Relaxed surfaces of SiTi3 (P63/mmc)

Miller indices refer to the conventional cell with roughly a = 5.6 Å, c = 4.5 Å. A slab's termination, or an adsorbate's site, needn't be the most stable one. Unless it was free, the lattice is the bulk crystal's, which may come from another functional.

A (0001) slab (6 Si and 18 Ti atoms), relaxed in r2SCAN:
24
Lattice="5.6295 0 0 -2.8147 4.8753 0 0 0 25.9552" pbc="T T F"
Si 2.815 1.625 7.252
Ti 0 1.692 7.425
Ti -1.349 4.029 7.425
Ti 1.349 4.029 7.425
Ti 1.45 0.837 9.578
Ti 4.179 0.837 9.578
Ti 2.815 3.201 9.578
Si 0 3.25 9.608
Si 2.815 1.625 11.847
Ti 0 1.677 11.866
Ti -1.363 4.037 11.866
Ti 1.363 4.037 11.866
Ti 1.452 0.838 14.089
Ti 4.177 0.838 14.089
Ti 2.815 3.199 14.089
Si 0 3.25 14.108
Si 2.815 1.625 16.347
Ti 0 1.675 16.377
Ti -1.365 4.038 16.377
Ti 1.365 4.038 16.377
Ti 1.466 0.846 18.53
Ti 4.164 0.846 18.53
Ti 2.815 3.183 18.53
Si 0 3.25 18.703

A (20-21) slab (10 Si and 30 Ti atoms), relaxed in r2SCAN:
40
Lattice="5.6295 0 0 2.8147 10.2393 0 0 0 23.6773" pbc="T T F"
Ti 5.629 4.017 7.379
Si 2.815 4.269 7.438
Ti 4.21 9.315 7.444
Ti 7.049 9.315 7.444
Ti 2.815 1.578 7.662
Si 5.629 1.383 7.795
Ti 4.249 6.465 7.806
Ti 7.01 6.465 7.806
Ti 1.367 3.063 9.472
Ti 4.262 3.063 9.472
Si 2.815 8.153 9.472
Ti 5.629 8.112 9.583
Si 5.629 5.38 9.843
Ti 1.383 0.244 9.876
Ti 4.246 0.244 9.876
Ti 2.815 5.479 9.87
Si 5.629 1.848 11.645
Ti 2.815 1.797 11.718
Ti 4.267 6.994 11.658
Ti 6.992 6.994 11.658
Ti 1.362 4.199 12.019
Ti 4.267 4.199 12.019
Si 5.629 9.345 12.032
Ti 2.815 9.396 11.959
Ti 1.432 0.71 13.802
Ti 4.198 0.71 13.802
Ti 2.815 5.714 13.807
Si 5.629 5.814 13.834
Ti 5.629 3.082 14.094
Si 2.815 3.041 14.206
Ti 4.262 8.13 14.205
Ti 6.997 8.13 14.205
Ti 1.381 4.728 15.871
Ti 4.249 4.728 15.871
Si 5.629 9.811 15.882
Ti 2.815 9.616 16.015
Ti 1.42 1.878 16.233
Ti 4.21 1.878 16.233
Si 2.815 6.924 16.239
Ti 5.629 7.176 16.298

A (10-10) slab (6 Si and 18 Ti atoms), relaxed in r2SCAN with the first 8 atoms held:
24
Lattice="4.5021 0 0 0 5.6295 0 0 0 27.8046" pbc="T T F"
Ti 3.377 0 12.225
Si 3.377 2.815 12.277
Ti 1.126 1.452 13.064
Ti 1.126 4.177 13.064
Ti 3.377 1.452 14.741
Ti 3.377 4.177 14.741
Si 1.126 2.815 15.527
Ti 1.126 0 15.579
Ti 3.377 2.815 7.378
Si 3.377 0 7.498
Ti 1.126 1.349 8.183
Ti 1.126 4.281 8.183
Ti 3.377 1.374 9.893
Ti 3.377 4.255 9.893
Si 1.126 0 10.638
Ti 1.126 2.815 10.705
Ti 3.377 2.815 17.1
Si 3.377 0 17.167
Ti 1.126 1.374 17.912
Ti 1.126 4.255 17.912
Ti 3.377 1.349 19.621
Ti 3.377 4.281 19.621
Si 1.126 0 20.307
Ti 1.126 2.815 20.427

A (30-31) slab (14 Si and 42 Ti atoms), relaxed in r2SCAN:
56
Lattice="5.6295 0 0 2.8147 14.3592 0 0 0 24.7334" pbc="T T F"
Ti 2.815 2.005 7.517
Si 5.629 2.034 7.536
Ti 4.172 14.08 7.493
Ti 7.087 14.08 7.493
Ti 5.629 8.841 8.157
Si 2.815 9.103 8.203
Ti 4.243 11.328 8.287
Ti 7.016 11.328 8.287
Ti 2.815 6.481 8.76
Ti 1.367 3.906 8.912
Ti 4.262 3.906 8.912
Si 5.629 6.28 8.945
Si 2.815 13.213 9.689
Ti 1.352 1.212 9.818
Ti 4.277 1.212 9.818
Ti 5.629 13.235 9.758
Ti 4.267 8.178 10.353
Ti 6.992 8.178 10.353
Si 5.629 10.542 10.43
Ti 2.815 10.623 10.468
Si 5.629 3.1 11.231
Ti 1.385 5.446 11.182
Ti 4.245 5.446 11.182
Ti 2.815 3.041 11.32
Ti 5.629 0.454 12.01
Ti 4.275 12.411 11.976
Ti 6.984 12.411 11.976
Si 2.815 0.429 12.053
Ti 2.815 7.284 12.723
Si 5.629 7.309 12.68
Ti 4.275 9.686 12.757
Ti 6.984 9.686 12.757
Ti 5.629 4.697 13.414
Si 2.815 4.638 13.503
Ti 1.43 2.292 13.551
Ti 4.2 2.292 13.551
Ti 2.815 11.475 14.265
Si 5.629 11.555 14.303
Ti 4.267 13.919 14.38
Ti 6.992 13.919 14.38
Ti 1.462 6.526 14.915
Ti 4.167 6.526 14.915
Si 2.815 8.885 15.044
Ti 5.629 8.863 14.975
Si 2.815 1.458 15.789
Ti 1.448 3.832 15.821
Ti 4.182 3.832 15.821
Ti 5.629 1.257 15.973
Ti 4.243 10.77 16.446
Ti 7.016 10.77 16.446
Si 2.815 12.994 16.53
Ti 5.629 13.256 16.577
Si 2.815 5.704 17.197
Ti 5.629 5.733 17.216
Ti 4.172 8.017 17.241
Ti 7.087 8.017 17.241

A (10-11) slab (8 Si and 24 Ti atoms), relaxed in r2SCAN with the first 12 atoms held:
32
Lattice="5.6295 0 0 2.8147 6.636 0 0 0 26.8452" pbc="T T F"
Ti 1.362 0.852 11.174
Ti 4.267 0.852 11.174
Ti 2.815 2.995 12.258
Si 5.629 2.957 12.294
Si 2.815 5.678 12.845
Ti 5.629 5.64 12.88
Ti 1.362 1.147 13.965
Ti 4.267 1.147 13.965
Ti 4.267 3.907 14.481
Ti 6.992 3.907 14.481
Ti 2.815 6.05 15.566
Si 5.629 6.012 15.601
Ti 1.451 1.423 7.527
Ti 4.178 1.423 7.527
Ti 4.131 4.341 7.881
Ti 7.128 4.341 7.881
Si 2.815 6.465 9.012
Ti 5.629 6.415 9.085
Si 2.815 2.562 9.499
Ti 5.629 2.639 9.499
Ti 4.15 4.685 10.674
Ti 7.109 4.685 10.674
Ti 2.815 2.017 16.113
Si 5.629 2.091 16.201
Ti 4.248 4.187 17.264
Ti 7.011 4.187 17.264
Ti 1.423 0.374 17.827
Ti 4.207 0.374 17.827
Si 2.815 2.399 18.798
Ti 5.629 2.579 18.966
Si 5.629 5.188 19.301
Ti 2.815 4.889 19.441
